Relaxed point defects in Te5Zn4Ge (P3m1)

Each is one defect in a periodic cell, named by the atoms that it adds and removes. Nearby atoms may have rearranged, and its site needn't be the most stable one. Unless it was free, the lattice is the bulk crystal's, which may come from another functional.

One interstitial H atom (Ge8HTe40Zn32, charge +1), loosely relaxed in r2SCAN+rVV10:
81
Lattice="8.5622 0 0 4.2811 7.4151 0 0 0 35.2323" pbc="T T T"
Zn 4.247 2.457 0.993
Zn 8.624 2.482 1.008
Zn 6.439 6.241 0.996
Zn 10.682 6.175 0.972
Te 4.245 2.465 3.586
Te 8.516 2.465 3.592
Te 6.375 6.174 3.586
Te 10.662 6.17 3.572
Zn 2.088 1.221 4.496
Zn 6.363 1.206 4.497
Zn 4.22 4.922 4.496
Zn 8.508 4.929 4.493
Te 6.402 1.249 7.109
Te 2.122 1.253 7.107
Te 4.259 4.96 7.108
Te 8.542 4.961 7.107
Zn 4.25 0.007 8.015
Zn 8.532 0.008 8.013
Zn 6.389 3.715 8.01
Zn 10.67 3.716 8.011
Te 4.268 0.01 10.634
Te 8.552 0.009 10.634
Te 6.41 3.716 10.631
Te 10.69 3.718 10.632
Zn 4.257 2.472 11.524
Zn 8.538 2.47 11.523
Zn 6.399 6.175 11.524
Zn 10.679 6.179 11.522
Te 10.7 6.169 14.149
Te 4.281 2.462 14.152
Te 8.564 2.457 14.151
Te 6.422 6.165 14.153
Zn 2.133 1.207 15.043
Zn 6.411 1.209 15.041
Zn 4.266 4.922 15.041
Zn 8.553 4.914 15.043
Te 2.146 1.216 17.685
Te 6.427 1.215 17.68
Te 4.283 4.927 17.681
Te 8.568 4.923 17.685
Zn 6.413 3.675 18.549
Zn 2.138 3.673 18.566
Zn 4.277 7.383 18.565
Zn 8.559 7.382 18.563
Te 2.142 3.683 21.217
Te 6.412 3.682 21.2
Te 4.28 7.398 21.214
Te 8.561 7.391 21.214
Zn 4.273 2.433 22.088
Zn 8.544 2.448 22.069
Zn 6.411 6.139 22.058
Zn 10.695 6.144 22.069
Te 8.501 2.45 24.73
Te 6.389 6.078 24.709
Te 10.662 6.148 24.73
Te 4.212 2.423 24.752
Zn 2.041 1.121 25.503
Zn 6.355 1.189 25.589
Zn 4.214 4.895 25.58
Zn 8.536 4.899 25.632
Te 2.089 1.166 28.178
H 9.652 2.604 28.162
Te 6.483 1.215 28.277
Te 4.336 4.906 28.284
Te 8.573 4.97 28.298
Ge 6.565 3.739 29.708
Ge 4.347 7.377 29.657
Ge 4.607 0.064 29.873
Ge 2.321 4.007 29.877
Te 8.529 2.428 31.687
Te 4.222 2.451 31.729
Te 6.39 6.122 31.693
Te 10.676 6.156 31.777
Ge 2.149 1.198 33.162
Ge 6.499 1.399 33.192
Ge 4.445 4.922 33.204
Ge 8.535 4.881 33.162
Te 4.29 0.03 35.143
Te 2.158 3.731 35.144
Te 8.558 0.029 35.154
Te 6.442 3.736 35.207

One interstitial H atom (Ge8HTe40Zn32, charge -1), loosely relaxed in r2SCAN+rVV10:
81
Lattice="8.5622 0 0 4.2811 7.4151 0 0 0 35.2323" pbc="T T T"
Zn 4.239 2.49 0.953
Zn 8.521 2.497 0.958
Zn 6.404 6.205 0.95
Zn 10.666 6.199 0.952
Te 4.259 2.493 3.608
Te 8.545 2.495 3.612
Te 6.403 6.201 3.607
Te 10.683 6.204 3.607
Zn 2.112 1.245 4.481
Zn 6.389 1.251 4.477
Zn 4.249 4.956 4.475
Zn 8.531 4.958 4.48
Te 2.142 1.254 7.133
Te 6.423 1.255 7.129
Te 4.282 4.962 7.126
Te 8.564 4.963 7.133
Zn 4.274 0.01 8.019
Zn 8.553 0.008 8.014
Zn 6.412 3.717 8.015
Zn 10.696 3.716 8.017
Te 0.016 0.01 10.652
Te 4.298 0.012 10.663
Te 2.157 3.717 10.66
Te 6.437 3.719 10.656
Zn 8.567 2.469 11.545
Zn 6.426 6.18 11.548
Zn 4.29 2.473 11.558
Zn 10.713 6.18 11.551
Te 4.321 2.492 14.19
Te 8.596 2.484 14.174
Te 6.457 6.198 14.178
Te 10.744 6.198 14.182
Zn 2.167 1.244 15.082
Zn 6.452 1.242 15.097
Zn 8.59 4.947 15.063
Zn 4.312 4.955 15.097
Te 6.462 1.242 17.716
Te 2.181 1.25 17.701
Te 8.613 4.945 17.677
Te 4.33 4.963 17.715
Zn 0.035 0.008 18.634
Zn 2.175 3.712 18.614
Zn 6.465 3.713 18.605
Zn 8.583 7.394 18.601
Te 0.072 0.003 21.247
Te 4.322 0.007 21.205
Te 2.182 3.729 21.221
Te 6.49 3.717 21.206
Zn 4.315 2.485 22.111
Zn 10.738 6.199 22.125
Zn 8.601 2.467 22.156
Zn 6.485 6.15 22.181
Te 4.629 2.324 24.65
Te 10.781 6.125 24.74
Te 8.797 2.488 24.771
Te 6.444 6.17 24.793
Zn 2.449 1.267 25.569
Zn 4.287 4.717 25.59
Zn 8.589 4.957 25.673
Zn 7.045 0.944 25.974
H 8.377 0.396 27.05
Te 2.355 1.196 28.198
Te 5.726 1.414 28.196
Te 4.097 4.97 28.24
Te 8.468 4.735 28.301
Ge 8.319 0.318 28.776
Ge 2.184 3.592 29.648
Ge 6.19 3.772 29.658
Ge 8.484 7.192 29.757
Te 4.186 2.394 31.728
Te 8.428 2.43 31.653
Te 10.629 6.083 31.694
Te 6.255 6.151 31.689
Ge 1.953 1.202 33.09
Ge 6.383 1.156 33.083
Ge 4.192 4.854 33.139
Ge 8.452 4.914 33.083
Te 4.276 0.04 35.205
Te 8.559 0.049 35.226
Te 6.4 3.746 35.222
Te 10.687 3.753 35.21

One interstitial H atom (Ge8HTe40Zn32, atomic moments summing to 0.6 μB), loosely relaxed in r2SCAN+rVV10:
81
Lattice="8.5622 0 0 4.2811 7.4151 0 0 0 35.2323" pbc="T T T"
Zn 4.253 2.493 1.004
Zn 8.536 2.493 0.975
Zn 6.407 6.201 0.975
Zn 10.67 6.198 0.964
Te 4.246 2.491 3.625
Te 8.532 2.492 3.603
Te 6.387 6.199 3.604
Te 10.667 6.201 3.596
Zn 2.093 1.241 4.501
Zn 6.379 1.242 4.495
Zn 4.231 4.955 4.496
Zn 8.515 4.952 4.495
Te 2.128 1.255 7.136
Te 6.411 1.255 7.131
Te 4.268 4.965 7.132
Te 8.551 4.964 7.132
Zn 4.26 0.009 8.026
Zn 8.539 0.009 8.025
Zn 6.398 3.717 8.022
Zn 10.681 3.717 8.026
Te 0.018 0.007 10.657
Te 4.3 0.009 10.662
Te 2.159 3.715 10.662
Te 6.44 3.715 10.658
Zn 8.571 2.465 11.547
Zn 6.431 6.175 11.546
Zn 10.714 6.175 11.549
Zn 4.293 2.468 11.554
Te 4.328 2.475 14.189
Te 8.607 2.47 14.179
Te 6.463 6.183 14.177
Te 10.751 6.182 14.181
Zn 2.176 1.226 15.073
Zn 6.459 1.224 15.079
Zn 4.317 4.936 15.08
Zn 8.597 4.935 15.052
Te 2.191 1.222 17.705
Te 6.477 1.218 17.712
Te 4.332 4.932 17.713
Te 8.609 4.932 17.679
Zn 2.168 3.687 18.578
Zn 6.47 3.682 18.583
Zn 4.327 7.389 18.611
Zn 8.602 7.38 18.585
Te 2.158 3.705 21.208
Te 6.469 3.703 21.213
Te 4.318 7.406 21.247
Te 8.594 7.388 21.214
Zn 4.3 2.452 22.032
Zn 8.583 2.453 22.139
Zn 6.445 6.15 22.14
Zn 10.726 6.157 22.125
Te 4.307 2.481 24.646
Te 8.572 2.458 24.78
Te 6.424 6.163 24.781
Te 10.701 6.165 24.762
Zn 2.189 1.237 25.574
Zn 6.388 1.221 25.628
Zn 4.258 4.897 25.653
Zn 8.553 4.919 25.656
H 8.574 0.081 26.896
Te 2.388 1.377 28.205
Te 6.137 1.344 28.266
Te 4.263 4.746 28.304
Te 8.55 4.91 28.322
Ge 8.567 0.083 28.469
Ge 6.548 3.778 29.816
Ge 10.717 3.767 29.816
Ge 8.533 7.39 29.802
Te 4.201 2.424 31.749
Te 8.478 2.403 31.695
Te 6.326 6.133 31.706
Te 10.619 6.125 31.744
Ge 8.477 4.896 33.131
Ge 2.093 1.196 33.157
Ge 6.389 1.218 33.151
Ge 4.205 4.913 33.164
Te 8.561 0.041 35.201
Te 4.274 0.055 35.195
Te 6.412 3.741 35.214
Te 10.714 3.745 35.194
